Relaxed crystal structures

LiN3O4·2H2O (C2/c), relaxed in r2SCAN+rVV10:
{"group": "C2/c", "cell": {"a": 12.435, "b": 7.613, "c": 6.027, "beta": 115.38}, "sites": [["Li", "4e", 0, 0.0711, 0.25], ["N", "4e", 0, 0.5329, 0.25], ["N", "8f", 0.0975, 0.44, 0.2683], ["H", "8f", 0.1163, 0.2119, 0.7306], ["H", "8f", 0.1815, 0.0505, 0.695], ["O", "8f", 0.1031, 0.0916, 0.6717], ["O", "8f", 0.106, 0.2808, 0.2553], ["O", "8f", 0.1805, 0.4578, 0.7941]]}

LiAl2O2N (Cmc21), relaxed in r2SCAN+rVV10:
{"group": "Cmc2_1", "cell": {"a": 3.045, "b": 16.128, "c": 4.914}, "sites": [["Al", "4a", 0, 0.222, 0.4868], ["N", "4a", 0, 0.2205, 0.8687], ["Al", "4a", 0, 0.1113, 1], ["O", "4a", 0, 0.1187, 0.3616], ["Li", "4a", 0, 0.5554, 0.4942], ["O", "4a", 0, 0.5621, 0.9015]]}

LiAl2O2N (Pmc21), relaxed in r2SCAN+rVV10:
{"group": "Pmc2_1", "cell": {"a": 3.044, "b": 16.122, "c": 4.919}, "sites": [["Al", "2a", 0, 0.056, 0.987], ["N", "2a", 0, 0.055, 0.3704], ["Al", "2b", 0.5, 0.1123, 0.4885], ["N", "2b", 0.5, 0.1137, 0.8699], ["Al", "2b", 0.5, 0.2228, 0.0017], ["O", "2b", 0.5, 0.2155, 0.3629], ["Li", "2a", 0, 0.2787, 0.4957], ["O", "2a", 0, 0.2721, 0.9029], ["Li", "2a", 0, 0.3898, 0.995], ["O", "2a", 0, 0.396, 0.4033], ["Al", "2b", 0.5, 0.4453, 0.5021], ["O", "2b", 0.5, 0.4536, 0.8612]]}

Li2GaAl3O4N2 (Pmc21), relaxed in r2SCAN+rVV10:
{"group": "Pmc2_1", "cell": {"a": 3.058, "b": 16.146, "c": 4.984}, "sites": [["Ga", "2a", 0, 0.0568, 0.987], ["N", "2a", 0, 0.0579, 0.3753], ["Al", "2b", 0.5, 0.1146, 0.4879], ["N", "2b", 0.5, 0.1178, 0.862], ["Al", "2b", 0.5, 0.2253, 0.0013], ["O", "2b", 0.5, 0.2171, 0.3576], ["Li", "2a", 0, 0.2796, 0.4951], ["O", "2a", 0, 0.274, 0.9024], ["Li", "2a", 0, 0.3912, 0.9939], ["O", "2a", 0, 0.3968, 0.403], ["Al", "2b", 0.5, 0.4456, 0.5015], ["O", "2b", 0.5, 0.4541, 0.8568]]}

LiAl2O2N (Cmc21), relaxed in r2SCAN+rVV10:
{"group": "Cmc2_1", "cell": {"a": 3.043, "b": 48.364, "c": 4.921}, "sites": [["Li", "4a", 0, 0.5185, 0.4947], ["O", "4a", 0, 0.5206, 0.9033], ["Al", "4a", 0, 0.0371, 0.0021], ["O", "4a", 0, 0.0398, 0.3611], ["Al", "4a", 0, 0.0735, 0.5021], ["O", "4a", 0, 0.0708, 0.8611], ["Li", "4a", 0, 0.592, 0.995], ["O", "4a", 0, 0.59, 0.4033], ["Li", "4a", 0, 0.629, 0.4958], ["O", "4a", 0, 0.6313, 0.9028], ["Al", "4a", 0, 0.1477, 0.0018], ["O", "4a", 0, 0.1501, 0.3629], ["Al", "4a", 0, 0.1845, 0.4886], ["N", "4a", 0, 0.1841, 0.8699], ["Al", "4a", 0, 0.7033, 0.9872], ["N", "4a", 0, 0.7036, 0.3704], ["Al", "4a", 0, 0.7406, 0.4871], ["N", "4a", 0, 0.7403, 0.8701]]}

Li4BeAl6SiO8N4 (Pmn21), relaxed in r2SCAN+rVV10:
{"group": "Pmn2_1", "cell": {"a": 5.998, "b": 15.981, "c": 4.87}, "sites": [["Al", "4b", 0.25, 0.0566, 0.987], ["N", "4b", 0.2501, 0.0553, 0.372], ["Al", "2a", 0, 0.1144, 0.4885], ["Al", "2a", 0, 0.8854, 0.9883], ["N", "2a", 0, 0.1161, 0.8715], ["N", "2a", 0, 0.8838, 0.3714], ["Al", "2a", 0, 0.2262, 0.0013], ["Al", "2a", 0, 0.7737, 0.5006], ["O", "2a", 0, 0.2186, 0.3649], ["O", "2a", 0, 0.7809, 0.8646], ["Li", "4b", 0.2497, 0.2847, 0.4947], ["O", "4b", 0.2498, 0.2773, 0.901], ["Li", "4b", 0.249, 0.3957, 0.9778], ["O", "4b", 0.2372, 0.4031, 0.4022], ["Si", "2a", 0, 0.4503, 0.4872], ["Be", "2a", 0, 0.5496, -0.0085], ["O", "2a", 0, 0.4615, 0.8241], ["O", "2a", 0, 0.5413, 0.3289]]}

LiAl2O2N (Pnnm), relaxed in r2SCAN+rVV10:
{"group": "Pnnm", "cell": {"a": 16.133, "b": 4.928, "c": 3.046}, "sites": [["Li", "4g", 0.0566, 0.8116, 0], ["O", "4g", 0.0628, 0.2199, 0], ["Al", "4g", 0.3886, 0.819, 0], ["O", "4g", 0.3811, 0.1794, 0], ["Al", "4g", 0.2779, 0.3057, 0], ["N", "4g", 0.2794, 0.687, 0]]}
